Relaxed surfaces of BaS8La9Ge2 (R-3m)

Miller indices refer to the conventional cell with roughly a = 8.5 Å, c = 104.7 Å. A slab's termination, or an adsorbate's site, needn't be the most stable one. Unless it was free, the lattice is the bulk crystal's, which may come from another functional.

A (1 0 -1 10) slab with Ge4La32S32 beyond the crystal's formula (Ba6Ge16La86S80), relaxed in r2SCAN:
188
Lattice="8.504 0 0 0 42.656 0 0 0 27.9841" pbc="T T F"
S 2.103 18.928 7.843
S 6.401 18.928 7.843
S 2.125 10.631 7.915
S 6.379 10.631 7.915
S 2.129 14.79 7.872
S 6.375 14.79 7.872
La 0 21.119 7.929
S 2.127 2.295 8.01
S 6.377 2.295 8.01
S 2.125 6.461 7.96
S 6.379 6.461 7.96
La 0 12.721 8.024
La 4.252 16.86 7.994
La 4.252 21.037 8.041
S 2.188 22.876 7.951
S 6.316 22.876 7.951
La 0 4.378 8.117
La 4.252 8.544 8.07
La 0 16.856 8.145
S 2.072 32.789 8.095
S 6.432 32.789 8.095
La 4.252 34.545 8.126
S 2.153 36.71 8.069
S 6.351 36.71 8.069
S 2.123 40.81 8.068
S 6.382 40.81 8.068
La 4.252 0.217 8.164
La 0 8.544 8.225
La 4.252 12.723 8.182
La 0 34.626 8.242
La 0 38.752 8.219
La 0 0.223 8.327
La 4.252 4.383 8.272
La 4.252 38.748 8.377
Ge 0 21.266 10.839
La 2.116 23.41 10.751
La 6.388 23.41 10.751
Ba 2.124 27.8 10.779
Ba 6.38 27.8 10.779
Ge 4.252 8.582 10.944
Ge 0 12.776 10.898
La 2.128 14.883 10.945
La 6.376 14.883 10.945
Ge 4.252 17.003 10.859
La 2.102 19.08 10.921
La 6.402 19.08 10.921
S 4.252 21.261 10.891
S 0 30.114 10.907
S 4.252 30.121 10.894
La 2.131 32.216 10.858
La 6.373 32.216 10.858
Ge 4.252 0.192 11.036
Ge 0 4.389 10.994
La 2.127 6.485 11.033
La 6.377 6.485 11.033
La 2.125 10.679 10.989
La 6.379 10.679 10.989
S 4.252 12.778 11.014
S 0 16.981 10.969
S 0 25.492 10.99
S 4.252 25.508 10.952
La 2.128 2.294 11.087
La 6.376 2.294 11.087
S 4.252 4.39 11.104
S 0 8.583 11.056
S 0 34.361 11.077
Ge 4.252 34.358 11.066
Ge 0 38.629 11.088
S 0 0.193 11.158
La 2.14 36.543 11.162
La 6.364 36.543 11.162
S 4.252 38.649 11.189
La 2.12 40.741 11.15
La 6.384 40.741 11.15
S 2.143 23.403 13.794
S 6.361 23.403 13.794
La 0 12.819 13.944
La 4.252 12.819 13.949
S 2.126 14.923 13.921
S 6.378 14.923 13.921
La 0 17.027 13.89
La 4.252 17.028 13.898
S 2.129 19.154 13.871
S 6.375 19.154 13.871
La 0 21.286 13.862
La 4.252 21.275 13.888
La 0 25.456 13.946
La 4.252 25.507 13.921
La 0 4.407 14.04
La 4.252 4.406 14.035
S 2.127 6.511 14.015
S 6.377 6.511 14.015
La 0 8.613 13.992
La 4.252 8.613 13.992
S 2.127 10.714 13.969
S 6.377 10.714 13.969
S 2.105 27.576 13.962
S 6.399 27.576 13.962
Ba 0 29.941 13.992
Ba 4.252 29.941 13.992
S 2.105 32.305 14.022
S 6.399 32.305 14.022
La 0 34.426 14.038
La 0 0.198 14.094
La 4.252 0.197 14.086
S 2.126 2.302 14.063
S 6.378 2.302 14.063
La 4.252 34.374 14.063
La 0 38.596 14.122
La 4.252 38.606 14.097
S 2.129 40.727 14.113
S 6.375 40.727 14.113
S 2.143 36.479 14.19
S 6.361 36.479 14.19
S 0 17.032 16.826
La 2.12 19.14 16.834
La 6.384 19.14 16.834
S 4.252 21.232 16.795
La 2.14 23.339 16.822
La 6.364 23.339 16.822
S 0 8.642 16.928
S 4.252 12.836 16.88
La 2.128 14.932 16.897
La 6.376 14.932 16.897
Ge 4.252 17.033 16.948
Ge 0 21.252 16.896
S 0 25.52 16.907
Ge 4.252 25.523 16.918
S 0 0.245 17.015
La 2.128 2.343 17.039
La 6.376 2.343 17.039
S 4.252 4.447 16.97
La 2.125 6.546 16.995
La 6.379 6.546 16.995
Ge 4.252 8.643 17.04
La 2.127 10.74 16.951
La 6.377 10.74 16.951
Ge 0 12.837 16.991
S 0 34.389 16.994
S 4.252 34.373 17.032
Ge 4.252 0.223 17.125
Ge 0 4.45 17.086
La 2.131 27.666 17.126
La 6.373 27.666 17.126
S 0 29.768 17.077
S 4.252 29.761 17.09
Ge 0 38.615 17.145
S 4.252 38.62 17.093
La 2.102 40.802 17.064
La 6.402 40.802 17.064
Ba 2.124 32.082 17.206
Ba 6.38 32.082 17.206
La 2.116 36.471 17.233
La 6.388 36.471 17.233
La 4.252 21.133 19.607
La 4.252 12.842 19.712
La 0 17.002 19.657
La 0 25.256 19.742
La 0 0.37 19.839
La 4.252 4.502 19.802
La 0 8.681 19.759
La 4.252 17.009 19.82
La 0 21.13 19.765
La 4.252 8.682 19.914
La 0 12.848 19.867
S 2.123 19.072 19.916
S 6.382 19.072 19.916
S 2.153 23.172 19.915
S 6.351 23.172 19.915
La 4.252 25.337 19.858
S 2.072 27.093 19.889
S 6.432 27.093 19.889
La 4.252 38.845 19.943
La 4.252 0.365 19.99
La 0 4.504 19.961
S 2.125 10.764 20.024
S 6.379 10.764 20.024
S 2.127 14.93 19.974
S 6.377 14.93 19.974
S 2.188 37.006 20.033
S 6.316 37.006 20.033
S 2.129 2.435 20.112
S 6.375 2.435 20.112
S 2.125 6.594 20.069
S 6.379 6.594 20.069
La 0 38.762 20.055
S 2.103 40.954 20.141
S 6.401 40.954 20.141

A (1 0 -1 10) slab with Ba2La14S20 beyond the crystal's formula (Ba10Ge16La86S84), relaxed in r2SCAN:
196
Lattice="8.504 0 0 0 42.656 0 0 0 28.1071" pbc="T T F"
Ba 0 12.793 7.806
Ba 4.252 13.014 7.811
S 1.942 15.087 7.862
S 6.562 15.087 7.862
S 2.125 2.176 7.999
S 6.379 2.176 7.999
S 2.132 6.349 8.001
S 6.372 6.349 8.001
S 2.124 10.455 7.997
S 6.38 10.455 7.997
La 0 17.301 7.956
S 2.165 28.09 8.017
S 6.339 28.09 8.017
S 2.124 32.272 8.003
S 6.38 32.272 8.003
S 2.126 36.454 8.001
S 6.378 36.454 8.001
S 2.126 40.649 8.001
S 6.378 40.649 8.001
La 4.252 0.086 8.132
La 0 4.267 8.132
La 4.252 8.443 8.139
S 1.792 19.492 8.087
S 6.712 19.492 8.087
La 0 21.66 8.064
S 1.966 24.038 8.098
S 6.538 24.038 8.098
La 4.252 25.881 8.135
La 0 30.188 8.146
La 4.252 34.357 8.132
La 0 38.554 8.133
La 0 0.086 8.285
La 4.252 4.264 8.289
La 0 8.411 8.277
La 0 26.061 8.304
La 4.252 30.187 8.295
La 0 34.356 8.288
La 4.252 38.554 8.286
Ba 2.166 15.111 10.897
Ba 6.338 15.111 10.897
S 0 17.423 10.863
La 2.191 19.536 10.852
La 6.313 19.536 10.852
Ge 4.252 0.104 11.008
Ge 0 4.318 11.003
Ge 4.252 8.565 11.007
La 2.118 10.65 11.035
La 6.386 10.65 11.035
S 0 12.756 11.012
S 4.252 12.752 10.975
S 4.252 17.471 11.028
Ge 0 21.632 11.022
Ge 4.252 25.894 11.006
Ge 0 30.128 11.012
Ge 4.252 34.347 11.009
Ge 0 38.553 11.008
S 0 0.103 11.115
La 2.125 2.21 11.071
La 6.379 2.21 11.071
S 4.252 4.316 11.118
La 2.133 6.429 11.077
La 6.371 6.429 11.077
S 0 8.554 11.082
La 2.141 23.764 11.066
La 6.363 23.764 11.066
S 0 25.908 11.131
La 2.144 28.038 11.096
La 6.36 28.038 11.096
S 4.252 30.139 11.127
La 2.127 32.239 11.073
La 6.377 32.239 11.073
S 0 34.348 11.118
La 2.128 36.452 11.071
La 6.376 36.452 11.071
S 4.252 38.553 11.116
La 2.128 40.654 11.069
La 6.376 40.654 11.069
S 4.252 21.633 11.183
La 0 4.326 14.046
S 2.126 6.447 14.047
S 6.378 6.447 14.047
La 0 8.567 14.009
La 4.252 8.578 14.035
S 2.113 10.695 14.024
S 6.391 10.695 14.024
La 4.252 12.746 14
S 2.132 19.592 13.979
S 6.372 19.592 13.979
La 0 21.657 14.049
La 0 0.116 14.051
La 4.252 0.113 14.053
S 2.125 2.219 14.051
S 6.379 2.219 14.051
La 4.252 4.321 14.05
La 0 12.794 14.058
S 2.132 14.859 14.128
S 6.372 14.859 14.128
Ba 0 17.225 14.054
Ba 4.252 17.225 14.054
La 4.252 21.705 14.107
S 2.113 23.756 14.083
S 6.391 23.756 14.083
La 0 25.884 14.099
La 4.252 25.872 14.073
S 2.126 28.003 14.06
S 6.378 28.003 14.06
La 0 30.124 14.061
La 4.252 30.13 14.057
S 2.125 32.232 14.056
S 6.379 32.232 14.056
La 0 34.335 14.056
La 4.252 34.338 14.054
S 2.125 36.446 14.054
S 6.379 36.446 14.054
La 0 38.553 14.054
La 4.252 38.553 14.054
S 2.125 40.66 14.053
S 6.379 40.66 14.053
S 4.252 12.817 16.924
S 0 0.103 16.989
La 2.127 2.212 17.034
La 6.377 2.212 17.034
S 4.252 4.311 16.98
La 2.144 6.412 17.011
La 6.36 6.412 17.011
S 0 8.543 16.976
La 2.141 10.686 17.041
La 6.363 10.686 17.041
S 0 25.897 17.025
La 2.133 28.022 17.03
La 6.371 28.022 17.03
S 4.252 30.134 16.989
La 2.125 32.241 17.036
La 6.379 32.241 17.036
S 0 34.348 16.992
La 2.128 36.453 17.038
La 6.376 36.453 17.038
S 4.252 38.554 16.991
La 2.128 40.655 17.036
La 6.376 40.655 17.036
Ge 4.252 0.104 17.098
Ge 0 4.323 17.095
Ge 4.252 8.557 17.101
Ge 0 12.819 17.085
S 4.252 16.98 17.08
S 0 21.695 17.096
S 4.252 21.699 17.132
La 2.118 23.8 17.072
La 6.386 23.8 17.072
Ge 4.252 25.886 17.1
Ge 0 30.133 17.104
Ge 4.252 34.346 17.099
Ge 0 38.554 17.099
S 0 17.028 17.244
Ba 2.166 19.34 17.21
Ba 6.338 19.34 17.21
La 2.191 14.915 17.255
La 6.313 14.915 17.255
La 0 0.095 19.819
La 4.252 4.264 19.812
La 0 8.389 19.803
La 0 26.04 19.83
La 4.252 30.186 19.818
La 0 34.365 19.822
La 4.252 38.553 19.821
La 4.252 0.093 19.975
La 0 4.262 19.961
La 4.252 8.569 19.972
S 1.966 10.413 20.01
S 6.538 10.413 20.01
La 0 12.791 20.043
S 1.792 14.959 20.021
S 6.712 14.959 20.021
La 4.252 26.008 19.969
La 0 30.184 19.975
La 4.252 34.365 19.975
La 0 38.553 19.974
S 2.124 2.179 20.104
S 6.38 2.179 20.104
S 2.165 6.361 20.09
S 6.339 6.361 20.09
S 2.124 23.995 20.11
S 6.38 23.995 20.11
S 2.132 28.101 20.106
S 6.372 28.101 20.106
S 2.125 32.274 20.108
S 6.379 32.274 20.108
S 2.126 36.458 20.106
S 6.378 36.458 20.106
S 2.126 40.653 20.106
S 6.378 40.653 20.106
La 0 17.15 20.152
S 1.942 19.364 20.245
S 6.562 19.364 20.245
Ba 4.252 21.436 20.296
Ba 0 21.658 20.302

A (1 0 -1 10) slab with Ba2La14S12 beyond the crystal's formula (Ba10Ge16La86S76), relaxed in r2SCAN:
188
Lattice="8.504 0 0 0 42.656 0 0 0 27.9841" pbc="T T F"
Ba 4.252 25.251 7.649
Ba 0 25.209 7.678
S 2.116 18.93 7.826
S 6.388 18.93 7.826
S 2.161 23.014 7.8
S 6.343 23.014 7.8
S 2.125 10.629 7.913
S 6.379 10.629 7.913
S 2.128 14.794 7.873
S 6.376 14.794 7.873
S 2.129 2.289 8.014
S 6.375 2.289 8.014
S 2.125 6.459 7.96
S 6.379 6.459 7.96
La 0 12.717 8.024
La 4.252 16.876 7.983
La 0 20.993 7.953
La 0 4.373 8.119
La 4.252 8.547 8.069
La 0 16.878 8.14
La 4.252 20.968 8.101
S 2.162 36.693 8.128
S 6.342 36.693 8.128
S 2.12 40.803 8.069
S 6.384 40.803 8.069
La 4.252 0.208 8.173
La 0 8.549 8.223
La 4.252 12.714 8.18
La 0 38.731 8.226
La 0 0.216 8.327
La 4.252 4.377 8.275
La 4.252 34.685 8.256
La 0 34.789 8.449
La 4.252 38.737 8.39
Ge 0 21.237 10.819
La 2.143 23.328 10.827
La 6.361 23.328 10.827
S 0 25.448 10.795
S 4.252 25.482 10.754
Ba 2.121 27.88 10.753
Ba 6.383 27.88 10.753
Ge 4.252 8.58 10.945
Ge 0 12.773 10.899
La 2.13 14.873 10.945
La 6.374 14.873 10.945
Ge 4.252 16.98 10.857
La 2.117 19.087 10.899
La 6.387 19.087 10.899
S 4.252 21.219 10.914
S 0 30.208 10.894
S 4.252 30.224 10.874
Ge 0 4.388 10.993
La 2.126 6.485 11.034
La 6.378 6.485 11.034
La 2.126 10.677 10.985
La 6.378 10.677 10.985
S 4.252 12.774 11.01
S 0 16.973 10.967
Ge 4.252 0.19 11.05
La 2.128 2.292 11.086
La 6.376 2.292 11.086
S 4.252 4.39 11.105
S 0 8.581 11.055
La 2.117 32.259 11.089
La 6.387 32.259 11.089
Ge 4.252 34.355 11.12
Ge 0 38.632 11.108
La 2.117 40.746 11.144
La 6.387 40.746 11.144
S 0 0.194 11.157
S 0 34.391 11.23
La 2.138 36.51 11.202
La 6.366 36.51 11.202
S 4.252 38.647 11.221
La 0 21.267 13.84
La 4.252 21.251 13.836
S 2.14 23.382 13.787
S 6.364 23.382 13.787
La 0 25.452 13.84
La 4.252 25.484 13.83
La 0 12.812 13.944
La 4.252 12.811 13.944
S 2.124 14.919 13.919
S 6.38 14.919 13.919
La 0 17.031 13.895
La 4.252 17.026 13.893
S 2.128 19.14 13.87
S 6.376 19.14 13.87
S 2.104 27.562 13.909
S 6.4 27.562 13.909
La 0 4.413 14.04
La 4.252 4.415 14.04
S 2.126 6.513 14.016
S 6.378 6.513 14.016
La 0 8.613 13.992
La 4.252 8.613 13.992
S 2.126 10.712 13.968
S 6.378 10.712 13.968
Ba 0 29.941 13.992
Ba 4.252 29.941 13.992
La 0 0.194 14.089
La 4.252 0.2 14.091
S 2.124 2.306 14.065
S 6.38 2.306 14.065
S 2.104 32.319 14.075
S 6.4 32.319 14.075
La 0 34.43 14.145
La 0 38.614 14.144
La 4.252 38.631 14.149
S 2.128 40.742 14.114
S 6.376 40.742 14.114
La 4.252 34.397 14.154
S 2.14 36.5 14.197
S 6.364 36.5 14.197
S 0 17.031 16.827
La 2.117 19.135 16.84
La 6.387 19.135 16.84
S 4.252 21.234 16.763
La 2.138 23.372 16.782
La 6.366 23.372 16.782
S 0 25.49 16.754
S 0 8.645 16.929
S 4.252 12.835 16.879
La 2.128 14.933 16.898
La 6.376 14.933 16.898
Ge 4.252 17.035 16.934
Ge 0 21.25 16.876
Ge 4.252 25.527 16.864
La 2.117 27.622 16.895
La 6.387 27.622 16.895
S 0 0.252 17.017
La 2.13 2.353 17.039
La 6.374 2.353 17.039
S 4.252 4.451 16.974
La 2.126 6.549 16.999
La 6.378 6.549 16.999
Ge 4.252 8.646 17.039
La 2.126 10.74 16.951
La 6.378 10.74 16.951
Ge 0 12.837 16.991
Ge 4.252 0.245 17.127
Ge 0 4.452 17.085
S 0 29.673 17.09
S 4.252 29.657 17.11
S 4.252 38.663 17.07
La 2.117 40.794 17.085
La 6.387 40.794 17.085
Ba 2.121 32.001 17.231
Ba 6.383 32.001 17.231
S 0 34.434 17.189
S 4.252 34.399 17.23
La 2.143 36.554 17.157
La 6.361 36.554 17.157
Ge 0 38.645 17.165
La 0 25.093 19.535
La 4.252 21.144 19.594
La 4.252 12.848 19.709
La 0 17.01 19.657
La 4.252 25.196 19.728
La 0 0.347 19.844
La 4.252 4.511 19.804
La 0 8.676 19.761
La 4.252 17.017 19.811
La 0 21.15 19.758
La 4.252 8.678 19.915
La 0 12.852 19.865
S 2.12 19.079 19.915
S 6.384 19.079 19.915
S 2.162 23.189 19.856
S 6.342 23.189 19.856
La 4.252 38.913 19.883
La 4.252 0.349 20.001
La 0 4.509 19.96
S 2.125 10.767 20.024
S 6.379 10.767 20.024
S 2.129 14.936 19.97
S 6.375 14.936 19.97
La 0 38.888 20.031
S 2.128 2.431 20.111
S 6.376 2.431 20.111
S 2.125 6.596 20.071
S 6.379 6.596 20.071
S 2.161 36.868 20.184
S 6.343 36.868 20.184
S 2.116 40.951 20.158
S 6.388 40.951 20.158
Ba 4.252 34.63 20.336
Ba 0 34.672 20.306

A (1 0 -1 10) slab with Ba6La18S20 beyond the crystal's formula (Ba14Ge16La90S84), relaxed in r2SCAN:
204
Lattice="8.504 0 0 0 42.656 0 0 0 33.8684" pbc="T T F"
Ba 2.149 39.855 7.821
Ba 6.355 39.855 7.821
Ba 0 0.027 10.713
Ba 4.252 0.047 10.681
S 2.127 2.51 10.699
S 6.377 2.51 10.699
S 2.127 31.836 10.844
S 6.377 31.836 10.844
S 2.112 36.018 10.821
S 6.392 36.018 10.821
S 2.152 40.27 10.82
S 6.352 40.27 10.82
S 2.118 6.611 10.872
S 6.386 6.611 10.872
S 2.127 19.206 10.929
S 6.377 19.206 10.929
S 2.126 23.415 10.898
S 6.378 23.415 10.898
S 2.126 27.629 10.871
S 6.378 27.629 10.871
La 0 38.131 10.934
La 0 4.556 11.005
La 4.252 4.554 11.005
S 2.135 10.812 10.967
S 6.369 10.812 10.967
S 2.125 14.996 10.96
S 6.379 14.996 10.96
La 0 21.31 11.045
La 4.252 25.526 11.016
La 0 29.734 10.988
La 4.252 33.941 10.956
La 4.252 38.099 11.023
La 4.252 8.709 11.089
La 0 12.898 11.105
La 4.252 17.098 11.077
La 4.252 29.735 11.142
La 0 33.943 11.108
La 0 8.697 11.221
La 0 17.097 11.23
La 4.252 21.313 11.199
La 0 25.526 11.169
La 4.252 12.903 11.256
Ba 2.127 2.109 13.84
Ba 6.377 2.109 13.84
S 0 4.435 13.81
S 4.252 4.462 13.805
Ge 4.252 34.005 13.832
Ge 0 38.269 13.824
La 2.143 40.351 13.804
La 6.361 40.351 13.804
S 4.252 42.467 13.829
La 2.096 6.58 13.913
La 6.408 6.58 13.913
Ge 0 21.325 13.918
Ge 4.252 25.546 13.889
La 2.125 27.658 13.936
La 6.379 27.658 13.936
Ge 0 29.773 13.861
La 2.13 31.884 13.911
La 6.374 31.884 13.911
S 0 34.007 13.938
La 2.128 36.133 13.871
La 6.376 36.133 13.871
S 4.252 38.269 13.898
S 0 42.442 13.872
Ge 4.252 8.641 13.987
La 2.127 10.759 14.027
La 6.377 10.759 14.027
Ge 0 12.879 13.985
La 2.121 14.994 14.026
La 6.383 14.994 14.026
Ge 4.252 17.103 13.951
La 2.125 19.213 13.996
La 6.379 19.213 13.996
S 4.252 21.325 14.026
La 2.125 23.437 13.964
La 6.379 23.437 13.964
S 0 25.548 13.997
S 4.252 29.77 13.969
S 0 8.664 14.054
S 4.252 12.881 14.084
S 0 17.106 14.056
La 0 38.268 16.844
La 4.252 38.253 16.841
S 2.142 40.379 16.816
S 6.362 40.379 16.816
Ba 0 4.238 16.934
Ba 4.252 4.238 16.934
S 2.107 6.586 16.909
S 6.397 6.586 16.909
S 2.126 23.454 16.949
S 6.378 23.454 16.949
La 0 25.566 16.934
La 4.252 25.566 16.934
S 2.126 27.679 16.92
S 6.378 27.679 16.92
La 0 29.792 16.905
La 4.252 29.794 16.904
S 2.125 31.909 16.89
S 6.38 31.909 16.89
La 0 34.024 16.882
La 4.252 34.025 16.873
S 2.125 36.138 16.857
S 6.379 36.138 16.857
La 0 42.446 16.912
La 4.252 42.479 16.89
S 2.107 1.891 16.96
S 6.397 1.891 16.96
La 0 8.687 16.956
La 4.252 8.654 16.978
La 0 12.865 17.025
La 4.252 12.88 17.028
S 2.125 14.995 17.012
S 6.379 14.995 17.012
La 0 17.109 16.986
La 4.252 17.108 16.996
S 2.125 19.224 16.978
S 6.38 19.224 16.978
La 0 21.34 16.963
La 4.252 21.339 16.964
S 2.142 10.754 17.053
S 6.362 10.754 17.053
S 4.252 29.808 19.843
S 0 34.027 19.813
La 2.121 36.139 19.843
La 6.383 36.139 19.843
S 4.252 38.252 19.785
La 2.127 40.374 19.842
La 6.377 40.374 19.842
S 0 42.469 19.815
S 0 17.126 19.931
S 4.252 21.363 19.899
La 2.125 23.475 19.932
La 6.379 23.475 19.932
S 0 25.585 19.871
La 2.125 27.696 19.904
La 6.379 27.696 19.904
La 2.125 31.92 19.872
La 6.379 31.92 19.872
Ge 4.252 34.03 19.918
Ge 0 38.254 19.884
Ge 4.252 42.492 19.881
La 2.096 1.897 19.956
La 6.408 1.897 19.956
Ba 2.127 6.367 20.028
Ba 6.377 6.367 20.028
S 0 8.691 19.997
S 4.252 8.666 20.039
Ge 0 12.864 20.044
S 4.252 12.864 19.971
La 2.128 15 19.997
La 6.376 15 19.997
Ge 4.252 17.128 20.036
La 2.13 19.249 19.957
La 6.374 19.249 19.957
Ge 0 21.36 20.007
Ge 4.252 25.586 19.979
Ge 0 29.808 19.95
S 0 4.041 20.059
S 4.252 4.015 20.063
La 2.143 10.782 20.064
La 6.361 10.782 20.064
La 0 34.036 22.638
La 4.252 38.23 22.613
La 0 42.436 22.647
La 4.252 21.398 22.727
La 0 25.607 22.699
La 4.252 29.82 22.67
La 4.252 13.034 22.845
La 0 17.19 22.76
La 0 29.823 22.823
La 4.252 34.035 22.791
La 0 38.235 22.763
La 4.252 42.424 22.78
La 0 3.921 22.863
La 4.252 3.923 22.863
La 0 13.002 22.935
La 4.252 17.192 22.912
La 0 21.399 22.88
La 4.252 25.606 22.852
S 2.127 31.927 22.939
S 6.377 31.927 22.939
S 2.125 36.137 22.909
S 6.379 36.137 22.909
S 2.135 40.321 22.902
S 6.369 40.321 22.902
S 2.118 1.866 22.997
S 6.386 1.866 22.997
S 2.152 10.863 23.049
S 6.352 10.863 23.049
S 2.112 15.115 23.047
S 6.392 15.115 23.047
S 2.127 19.297 23.025
S 6.377 19.297 23.025
S 2.126 23.504 22.998
S 6.378 23.504 22.998
S 2.126 27.718 22.97
S 6.378 27.718 22.97
S 2.127 5.966 23.169
S 6.377 5.966 23.169
Ba 4.252 8.43 23.188
Ba 0 8.45 23.155
Ba 2.149 11.278 26.047
Ba 6.355 11.278 26.047
